Relaxed structures: Si0.4375Ge0.5625/Si0.875Sn0.125 on Si0.875Sn0.125(110)

Each layer is strained to the substrate's lattice, and an alloy is one quasirandom cell.

Bulk Si0.4375Ge0.5625, strained in its (110) plane (18 Ge and 14 Si atoms), relaxed in r2SCAN+rVV10:
32
Lattice="7.8758 0 0 0 11.138 0 0 0 7.831" pbc="T T T"
Ge 3.953 5.538 0.948
Si 0.013 11.136 0.95
Si 1.938 4.223 0.971
Si 5.941 4.169 0.972
Si 7.863 5.568 0.978
Ge 5.941 9.714 0.971
Si 1.935 9.769 0.969
Ge 3.922 11.108 0.978
Ge 3.961 1.429 2.923
Ge 7.853 1.399 2.903
Ge 1.96 2.84 2.93
Si 5.917 2.808 2.9
Si 7.853 6.947 2.904
Ge 3.96 6.973 2.924
Si 5.943 8.324 2.927
Ge 1.93 8.354 2.898
Ge 3.955 -0.001 4.894
Ge 7.859 0.026 4.925
Ge 5.92 4.14 4.902
Si 1.956 4.198 4.903
Ge 0.015 5.595 4.894
Ge 3.923 5.567 4.925
Ge 1.957 9.744 4.903
Ge 5.92 9.684 4.901
Ge 3.961 1.428 6.865
Si 7.854 1.4 6.886
Ge 1.93 2.811 6.86
Si 5.944 2.782 6.89
Si 7.853 6.945 6.883
Si 3.959 6.97 6.865
Ge 1.961 8.324 6.891
Si 5.914 8.297 6.861

A superlattice of the two layers (36 Ge, 84 Si and 8 Sn atoms), relaxed in r2SCAN:
128
Lattice="7.8758 0 0 0 11.138 0 0 0 31.4071" pbc="T T T"
Si 0.039 0.024 0.935
Ge 3.939 5.491 0.931
Ge 3.919 0.059 0.969
Si 1.961 4.102 1.016
Si 5.917 4.111 0.988
Si 1.974 9.772 0.962
Si 0 5.407 1.123
Ge 5.934 9.855 1.156
Ge 0.01 1.398 2.916
Si 5.912 2.769 2.923
Si 7.868 6.919 2.937
Ge 3.955 6.954 2.908
Ge 1.935 8.352 2.901
Ge 3.948 1.421 2.979
Ge 1.981 2.833 3.026
Si 5.947 8.299 2.965
Ge 7.858 0.002 4.936
Ge 5.93 4.131 4.915
Ge 0.015 5.605 4.949
Ge 3.934 5.568 4.941
Ge 1.954 9.714 4.928
Ge 3.963 11.089 4.92
Si 1.959 4.215 4.961
Ge 5.93 9.638 4.953
Ge 3.966 1.407 6.885
Si 7.855 1.383 6.903
Ge 1.934 2.797 6.893
Si 5.947 2.77 6.908
Si 7.852 6.934 6.942
Si 3.966 6.958 6.9
Ge 1.962 8.306 6.925
Si 5.918 8.283 6.924
Si 1.939 4.204 8.835
Si 5.941 4.151 8.83
Ge 3.954 5.522 8.817
Si 7.863 5.547 8.85
Ge 5.942 9.708 8.849
Si 1.936 9.758 8.83
Si 0.015 11.128 8.812
Ge 3.922 11.101 8.847
Ge 3.961 1.422 10.797
Ge 7.853 1.388 10.773
Ge 1.959 2.83 10.791
Si 5.917 2.799 10.763
Si 7.851 6.929 10.769
Ge 3.961 6.962 10.801
Ge 1.926 8.342 10.759
Si 5.946 8.313 10.798
Ge 7.856 0.022 12.809
Ge 5.916 4.121 12.773
Si 1.956 4.188 12.757
Ge 0.011 5.585 12.76
Ge 3.923 5.558 12.814
Ge 1.957 9.737 12.761
Ge 5.917 9.673 12.769
Ge 3.954 11.129 12.773
Ge 1.937 2.812 14.712
Si 7.853 6.953 14.735
Si 5.903 8.3 14.738
Ge 3.95 1.388 14.778
Si 7.854 1.395 14.784
Si 5.928 2.765 14.768
Si 3.953 6.948 14.779
Ge 1.965 8.329 14.753
Si 1.959 4.234 16.646
Si 5.908 4.198 16.65
Si 7.85 5.569 16.64
Si 5.907 9.732 16.611
Si 3.955 5.556 16.688
Si 1.957 9.753 16.684
Si 3.95 11.071 16.693
Si 7.852 11.107 16.679
Si 1.969 2.674 18.397
Si 3.964 1.424 18.52
Si 7.821 6.98 18.534
Si 1.96 8.249 18.501
Si 5.899 8.409 18.549
Si 7.836 1.425 18.555
Si 5.889 2.818 18.565
Si 3.976 6.981 18.593
Si 7.765 5.529 20.378
Si 5.886 9.931 20.381
Si 4.021 0.198 20.517
Si 7.789 0.155 20.546
Sn 1.985 4.103 20.49
Si 5.871 4.161 20.542
Sn 1.99 9.79 20.542
Si 4.02 5.642 20.553
Sn 0.07 6.867 22.521
Sn 5.804 8.509 22.489
Si 3.971 1.416 22.567
Si 7.836 1.41 22.569
Si 1.963 2.703 22.637
Si 5.904 2.825 22.553
Si 3.881 6.875 22.564
Si 2.094 8.357 22.643
Si 0 0.009 24.506
Si 3.948 0.029 24.52
Si 1.981 4.138 24.526
Si 5.888 4.162 24.511
Si 3.944 5.527 24.51
Si 1.993 9.768 24.518
Si 7.865 5.436 24.61
Si 5.9 9.874 24.601
Si 1.983 2.679 26.34
Si 1.969 8.263 26.346
Si 3.951 1.43 26.403
Si 7.859 1.434 26.407
Si 5.883 2.797 26.43
Si 3.97 6.977 26.406
Si 7.837 6.974 26.404
Si 5.901 8.401 26.419
Si 7.765 5.558 28.277
Si 5.896 9.903 28.271
Si 7.792 0.136 28.38
Si 4.027 0.165 28.369
Sn 1.981 4.137 28.403
Si 5.881 4.175 28.392
Si 4.028 5.654 28.383
Sn 1.987 9.769 28.416
Si 3.982 1.437 30.384
Si 7.835 1.397 30.397
Si 5.921 2.829 30.399
Sn 0.059 6.85 30.447
Si 3.89 6.891 30.386
Sn 5.815 8.51 30.393
Si 1.957 2.687 30.523
Si 2.085 8.335 30.521
